Relaxed structures from a DFT study of one Ni atom on free-standing monolayer 1H-NbS2 with one S vacancy in the upper face

They can include metastable forms and reference structures, such as a clean host or a free molecule. Learned potentials proposed many of the starting structures, and made any amorphous part.

A slab (Nb16NiS31, net moment 2 μB), relaxed in rev-vdW-DF2:
48
Lattice="13.3287 0 0 -6.6643 11.543 0 0 0 17" pbc="T T F"
S -4.876 8.569 6.662
S 4.875 8.569 6.663
S 3.376 0.004 6.756
S 9.946 0.008 6.766
S 1.685 2.902 6.79
S 5.008 2.889 6.819
S 8.306 2.893 6.821
S 11.638 2.906 6.797
S -0.004 5.744 6.845
S 6.659 5.726 6.794
S -1.647 8.638 6.813
S 1.645 8.638 6.818
S 6.662 0.003 6.873
S 3.321 5.737 6.869
S 10.003 5.74 6.869
S 13.32 0.007 7.123
Nb 6.668 9.345 8.02
Nb 1.832 1.015 8.321
Nb 11.498 1.028 8.332
Nb -3.314 9.621 8.333
Nb 3.324 9.623 8.334
Nb 4.971 1.004 8.403
Nb 8.355 1.008 8.408
Nb 0.008 3.804 8.387
Nb 3.352 3.78 8.412
Nb 6.654 3.834 8.404
Nb 9.964 3.78 8.41
Nb -1.651 6.737 8.41
Nb 1.656 6.731 8.41
Nb 5.052 6.715 8.37
Nb 8.272 6.711 8.369
Nb 0 9.592 8.401
S 3.344 5.759 9.935
S 9.979 5.762 9.932
S -4.984 8.718 9.885
S 4.987 8.719 9.89
S -3.353 11.512 9.946
S -0.005 11.541 9.934
S 3.347 11.512 9.948
S 1.636 2.822 9.961
S 11.686 2.835 9.961
S 5.008 2.883 9.993
S 8.308 2.888 9.992
S -0.005 5.732 9.967
S 6.661 5.771 9.969
S -1.69 8.671 9.956
S 1.686 8.671 9.953
Ni 6.667 10.054 10.338

A slab (Nb16NiS31, net moment 2 μB), relaxed in rev-vdW-DF2:
48
Lattice="13.3287 0 0 -6.6643 11.543 0 0 0 17" pbc="T T F"
S 5.011 2.907 6.946
S 8.308 2.906 6.944
S -1.672 2.982 6.892
S 1.666 2.983 6.89
S 6.66 5.761 6.934
S -4.97 8.611 6.867
S 4.965 8.61 6.863
S -1.668 8.656 6.939
S 1.662 8.657 6.936
S -3.268 11.518 6.851
S 3.26 11.519 6.853
S 6.661 0.004 6.983
S 0 5.765 6.962
S 3.331 5.776 6.991
S 9.993 5.775 6.993
S 6.66 11.53 7.292
Nb 1.85 1.085 8.346
Nb 11.472 1.084 8.352
Nb 6.662 9.415 8.394
Nb 4.968 0.993 8.508
Nb 8.361 0.997 8.51
Nb 3.347 3.82 8.52
Nb 9.98 3.817 8.518
Nb 6.663 3.875 8.519
Nb 5.036 6.743 8.515
Nb 8.282 6.737 8.514
Nb -1.631 6.756 8.531
Nb 1.637 6.757 8.531
Nb -3.344 9.621 8.471
Nb 0.006 9.576 8.523
Nb 3.347 9.62 8.468
Nb -0.001 3.911 8.563
S 6.662 0.005 10.045
S -5.018 8.712 10.047
S -3.402 11.537 10.03
S 3.396 11.534 10.031
Ni -0.005 1.49 10.078
S 1.688 2.906 10.147
S 5.013 2.886 10.085
S 8.308 2.885 10.085
S 11.635 2.911 10.149
S 0 5.786 10.124
S 3.34 5.783 10.059
S 6.66 5.775 10.098
S 9.986 5.784 10.054
S -1.705 8.693 10.081
S 1.701 8.692 10.083
S 5.016 8.71 10.051

A slab (Nb16NiS31, net moment 2 μB), relaxed in rev-vdW-DF2:
48
Lattice="13.3287 0 0 -6.6643 11.543 0 0 0 17" pbc="T T F"
S 3.472 0.045 6.831
S 8.361 8.514 6.83
Ni -5.142 10.664 6.762
S 9.945 0.024 7.041
S 5.027 2.919 7.04
S 8.309 2.898 7.035
S 11.616 2.918 7.041
S 1.689 2.973 6.97
S 6.65 5.73 7.04
S -0.008 5.759 7.046
S -1.636 8.64 6.977
S 4.934 8.593 6.969
S 1.673 8.67 7.046
S 6.692 0.017 7.068
S 9.996 5.739 7.068
S 3.329 5.773 7.091
S 13.246 0.048 7.758
Nb 1.953 1.104 8.476
Nb 6.684 9.3 8.475
Nb -3.266 9.581 8.503
Nb 5.01 1.011 8.595
Nb 8.323 1.032 8.639
Nb 0 3.84 8.598
Nb 3.362 3.818 8.623
Nb 6.674 3.842 8.632
Nb 9.932 3.82 8.639
Nb 5.039 6.722 8.623
Nb 8.294 6.699 8.595
Nb -1.676 6.76 8.598
Nb 1.633 6.752 8.615
Nb -0.028 9.614 8.599
Nb 3.34 9.623 8.597
Nb 11.39 1.119 8.671
S -4.979 8.678 10.099
S -3.34 11.516 10.1
S 6.65 0.001 10.157
S -1.666 2.932 10.232
S 1.63 2.855 10.155
S 5.005 2.877 10.197
S 8.305 2.9 10.238
S -0.02 5.758 10.166
S 3.323 5.777 10.162
S 6.675 5.77 10.198
S 9.988 5.783 10.157
S -1.697 8.675 10.158
S 1.668 8.681 10.165
S 5.007 8.703 10.155
S 3.292 11.519 10.232

A slab (Nb16NiS31, net moment 2 μB), relaxed in rev-vdW-DF2:
48
Lattice="13.3287 0 0 -6.6643 11.543 0 0 0 17" pbc="T T F"
Ni 6.666 9.746 6.495
S 3.395 0.004 7.241
S 1.694 2.923 7.232
S 11.631 2.923 7.24
S 6.662 0.009 7.338
S 9.928 0.006 7.25
S 5.02 2.894 7.281
S 8.298 2.895 7.282
S -0.003 5.766 7.29
S 3.345 5.772 7.332
S 6.66 5.764 7.282
S 9.977 5.772 7.33
S -4.946 8.651 7.28
S -1.666 8.671 7.303
S 1.663 8.674 7.31
S 4.945 8.653 7.283
S 6.66 11.535 7.801
Nb 1.886 1.059 8.796
Nb 11.442 1.063 8.808
Nb 0.004 3.816 8.823
Nb 4.987 1.002 8.874
Nb 8.341 1.01 8.876
Nb 3.373 3.802 8.861
Nb 9.947 3.802 8.86
Nb 6.657 3.862 8.864
Nb -1.655 6.744 8.865
Nb 1.658 6.742 8.867
Nb 5.06 6.741 8.878
Nb 8.266 6.736 8.877
Nb -3.313 9.639 8.87
Nb -0.005 9.606 8.883
Nb 3.319 9.641 8.872
Nb 6.669 9.355 9.017
S 3.312 0.008 10.449
S 6.66 0.01 10.419
S -1.649 2.884 10.411
S 1.644 2.875 10.411
S -0.005 5.738 10.411
S 3.329 5.764 10.4
S 9.994 5.764 10.399
S -1.674 8.657 10.446
S 1.669 8.662 10.443
S 10.006 0.011 10.453
S 5.009 2.898 10.451
S 8.309 2.901 10.451
S 6.661 5.758 10.46
S -4.935 8.652 10.502
S 4.938 8.659 10.505

A slab (Nb16NiS31, net moment 2 μB), relaxed in rev-vdW-DF2:
48
Lattice="13.3287 0 0 -6.6643 11.543 0 0 0 17" pbc="T T F"
Ni -0.003 1.76 6.764
S 1.769 2.991 6.826
S 11.554 2.99 6.832
S 5.037 2.9 7.042
S 8.284 2.901 7.04
S 0 5.812 6.972
S 6.661 5.762 7.025
S 4.991 8.607 7.029
S 8.335 8.606 7.03
S -1.682 8.666 7.038
S 1.679 8.668 7.037
S -3.254 11.528 6.964
S 3.246 11.53 6.966
S 6.662 0.004 7.084
S 3.354 5.798 7.063
S 9.97 5.798 7.062
S 6.661 11.45 7.747
Nb 1.927 1.145 8.477
Nb 11.395 1.142 8.483
Nb -0.004 3.927 8.498
Nb 4.981 0.999 8.617
Nb 8.341 1.002 8.619
Nb 3.374 3.845 8.591
Nb 9.949 3.846 8.589
Nb 6.66 3.886 8.625
Nb -1.639 6.72 8.594
Nb 1.641 6.726 8.595
Nb 5.048 6.698 8.634
Nb 8.278 6.699 8.632
Nb -3.333 9.625 8.593
Nb 0 9.583 8.61
Nb 3.342 9.625 8.59
Nb 6.669 9.313 8.657
S -1.643 2.903 10.097
S 1.634 2.9 10.099
S 4.991 2.902 10.184
S 8.331 2.903 10.185
S 0 5.741 10.156
S -3.328 5.769 10.152
S 3.322 5.769 10.153
S 6.662 5.757 10.236
S -4.962 8.642 10.225
S 4.96 8.644 10.223
S -1.689 8.657 10.163
S 1.686 8.661 10.163
S -3.381 11.532 10.153
S -0.002 11.54 10.158
S 3.372 11.53 10.155

A slab (Nb16NiS31, net moment 2 μB), relaxed in rev-vdW-DF2:
48
Lattice="13.3287 0 0 -6.6643 11.543 0 0 0 17" pbc="T T F"
S 3.398 0.006 6.863
S 1.703 2.946 6.858
S 5.019 2.903 6.928
S 8.316 2.902 6.941
S -1.666 2.963 6.854
S 0.011 5.782 6.931
S 6.666 5.76 6.942
S -4.934 8.625 6.852
S 4.928 8.619 6.891
S -1.655 8.667 6.935
S 3.261 11.507 6.893
S 6.672 0.008 6.988
S -3.324 5.78 6.98
S 3.341 5.779 6.987
S 1.684 8.668 6.959
S 0.024 0.019 7.285
Nb 6.661 9.411 8.35
Nb 1.856 1.076 8.39
Nb 11.478 1.069 8.356
Nb 4.984 1.01 8.508
Nb 8.362 0.999 8.515
Nb 0.02 3.842 8.465
Nb 3.357 3.818 8.509
Nb 6.653 3.843 8.513
Nb 9.996 3.812 8.508
Nb 5.043 6.743 8.517
Nb -1.611 6.758 8.519
Nb 1.644 6.754 8.527
Nb 8.301 6.753 8.506
Nb -3.327 9.635 8.468
Nb 0.01 9.584 8.527
Nb 3.286 9.593 8.564
S 3.289 -0.001 10.044
S 6.659 0.01 10.049
S -1.612 2.842 10.03
S 1.645 2.853 10.048
S -3.325 5.778 10.042
S -5.014 8.728 10.029
S 9.965 0.021 10.148
S 5.006 2.895 10.092
S 8.331 2.914 10.08
S 0 5.731 10.08
S 3.338 5.766 10.054
S 6.685 5.765 10.081
S 5.003 8.627 10.147
S -1.704 8.681 10.077
S 1.664 8.656 10.122
Ni 5.364 10.799 10.09

A slab (Nb16NiS31, net moment 2 μB), relaxed in rev-vdW-DF2:
48
Lattice="13.3287 0 0 -6.6643 11.543 0 0 0 17" pbc="T T F"
S -1.623 3.052 6.765
S -4.833 8.623 6.765
S 4.855 8.555 6.767
S 3.171 11.477 6.772
S 8.269 2.895 6.893
S 6.64 5.72 6.897
S -3.302 5.791 6.898
S 0.033 5.769 6.945
S 1.642 8.645 6.932
S -1.651 8.692 6.947
S 3.311 0.046 7.044
S 6.606 0.016 6.996
S 1.691 2.847 7.042
S 4.973 2.873 6.984
S 3.312 5.716 6.998
S 0.014 0.012 7.951
Nb 11.274 1.187 8.163
Nb 6.66 9.175 8.156
Nb 9.946 3.861 8.428
Nb 8.314 6.694 8.428
Nb 8.311 1.018 8.478
Nb 6.651 3.842 8.513
Nb 0.002 3.875 8.513
Nb 5.035 6.695 8.48
Nb -1.628 6.755 8.486
Nb 1.663 6.754 8.532
Nb -3.301 9.601 8.517
Nb 0.02 9.61 8.533
Nb 3.281 9.594 8.471
Nb 4.993 1.009 8.6
Nb 3.37 3.823 8.6
Nb 1.939 1.115 8.782
Ni 5.483 10.863 9.659
S 11.635 2.861 9.965
S -3.331 5.773 10.001
S 6.689 5.78 10.049
S 8.288 8.654 9.966
S 6.712 0.005 10.082
S 10.071 0.032 10.055
S 8.345 2.907 10.05
S -0.009 5.772 10.083
S 3.356 5.811 10.082
S -1.669 8.652 10.084
S 1.713 8.685 10.091
S 5.059 8.711 10.055
S 5.042 2.914 10.158
S 1.626 2.983 10.23
S -3.269 11.463 10.235

A slab (Nb16NiS31, net moment 2 μB), relaxed in rev-vdW-DF2:
48
Lattice="13.3287 0 0 -6.6643 11.543 0 0 0 17" pbc="T T F"
S -0.908 3.067 6.086
S 1.961 2.841 7.005
S 0.038 5.925 7.094
S -3.164 11.445 7.175
S 10.002 0.201 7.315
S 5.102 2.856 7.347
S 3.43 5.762 7.259
S 8.361 8.506 7.307
S -1.615 8.605 7.283
S 5.012 8.615 7.336
S 1.752 8.691 7.305
S 6.754 0.02 7.391
S 6.708 5.694 7.406
Nb 10.673 2.595 7.451
S 10.068 5.374 7.557
S 8.302 2.888 7.682
Nb 0.14 3.843 8.29
S 13.111 0.139 8.409
Nb 1.941 0.969 8.62
Nb 3.365 3.835 8.805
Nb -1.657 6.712 8.821
Nb 1.731 6.696 8.773
Nb -3.323 9.559 8.833
Nb 5.041 0.928 8.903
Nb 5.015 6.652 8.915
Nb 6.698 9.408 8.856
Nb 0.043 9.592 8.87
Nb 3.343 9.667 8.926
Nb 8.332 6.644 8.975
Nb 8.319 0.811 9.112
Nb 6.541 3.829 9.069
Ni 11.153 0.691 9.158
S 11.633 2.781 9.666
Nb 9.519 3.967 9.688
S 1.537 2.813 10.14
S 0.008 5.551 10.174
S 3.291 5.717 10.408
S 1.684 8.546 10.398
S -1.629 8.603 10.399
S -3.406 11.5 10.37
S 4.853 2.819 10.512
S -4.984 8.642 10.461
S 5.022 8.64 10.459
S -0.088 11.425 10.528
S 6.658 5.785 10.575
S -3.218 5.981 10.707
S 3.239 11.347 10.722
S 8.057 2.663 10.914

A slab (Nb16NiS31, net moment 2 μB), relaxed in rev-vdW-DF2:
48
Lattice="13.3287 0 0 -6.6643 11.543 0 0 0 17" pbc="T T F"
S 13.323 0.004 6.881
S -1.661 2.925 6.91
S 1.655 2.925 6.916
S 0 5.793 6.942
S 1.647 8.646 6.943
S 4.957 8.646 6.914
S -4.965 8.652 6.909
S -3.312 11.518 6.911
S 3.301 11.519 6.91
S 4.996 2.885 6.965
S 8.32 2.892 6.975
S -3.329 5.78 6.995
S 3.322 5.777 6.99
S 6.663 5.774 6.963
S -1.65 8.648 6.953
S -0.006 11.537 6.996
Nb 1.708 0.989 8.404
Nb 11.612 0.991 8.401
Nb 6.662 9.567 8.398
Nb 4.981 0.977 8.531
Nb 8.349 0.971 8.531
Nb 3.344 3.837 8.532
Nb 9.998 3.828 8.531
Nb -0.004 3.88 8.5
Nb 6.648 3.859 8.545
Nb -1.617 6.742 8.543
Nb 5.015 6.728 8.531
Nb 8.31 6.739 8.529
Nb 1.63 6.753 8.542
Nb -3.307 9.605 8.498
Nb 0.016 9.573 8.543
Nb 3.303 9.607 8.499
Ni 6.66 11.539 9.944
S 5.02 8.722 10.048
S 6.659 0.002 10.078
S -1.624 2.835 10.054
S 1.621 2.835 10.05
S 4.986 2.88 10.109
S 8.33 2.886 10.099
S 0.001 5.752 10.119
S 3.327 5.775 10.083
S 6.663 5.786 10.109
S 9.992 5.776 10.078
S -5.028 8.725 10.051
S -1.689 8.67 10.107
S 1.684 8.666 10.118
S -3.405 11.534 10.053
S 3.397 11.532 10.054

A slab (Nb16NiS31, net moment 2 μB), relaxed in rev-vdW-DF2:
48
Lattice="13.3287 0 0 -6.6643 11.543 0 0 0 17" pbc="T T F"
S -1.237 2.978 6.343
S 3.016 11.468 6.74
S 5.028 8.62 6.924
S 1.82 2.857 6.988
Ni 5.042 10.803 7.033
S 3.393 5.775 7.098
S -0.062 5.856 7.092
S -4.927 8.553 7.144
S 1.59 8.608 7.076
S -3.264 11.5 7.09
S 6.631 0.001 7.155
S 5.127 2.881 7.173
S 6.768 5.708 7.244
S -1.691 8.607 7.178
S 8.73 2.86 7.491
S 10.023 5.597 7.514
Nb 10.994 1.697 7.833
S 13.063 0.232 8.322
Nb 0.125 3.868 8.421
Nb 1.932 1.036 8.637
Nb 6.68 9.386 8.598
Nb 3.231 9.588 8.561
Nb 5.008 0.973 8.736
Nb 3.383 3.868 8.655
Nb 1.707 6.714 8.657
Nb 5.028 6.716 8.678
Nb -3.329 9.625 8.737
Nb -0.029 9.591 8.709
Nb 8.167 0.818 8.826
Nb 6.698 3.805 8.827
Nb -1.658 6.788 8.827
Nb 8.311 6.727 8.872
Nb 9.673 4.03 9.514
S -1.621 2.862 9.877
S 10.101 0.078 9.976
S 1.637 2.903 10.158
S 0.038 5.665 10.187
S 3.359 5.773 10.229
S 1.701 8.645 10.22
S 4.968 8.712 10.17
S 3.304 0.019 10.313
S 4.954 2.893 10.295
S 6.593 5.778 10.349
S -1.65 8.701 10.34
S -5.043 8.77 10.318
S -0.079 11.478 10.369
S 8.116 2.736 10.655
S -3.31 6.041 10.657
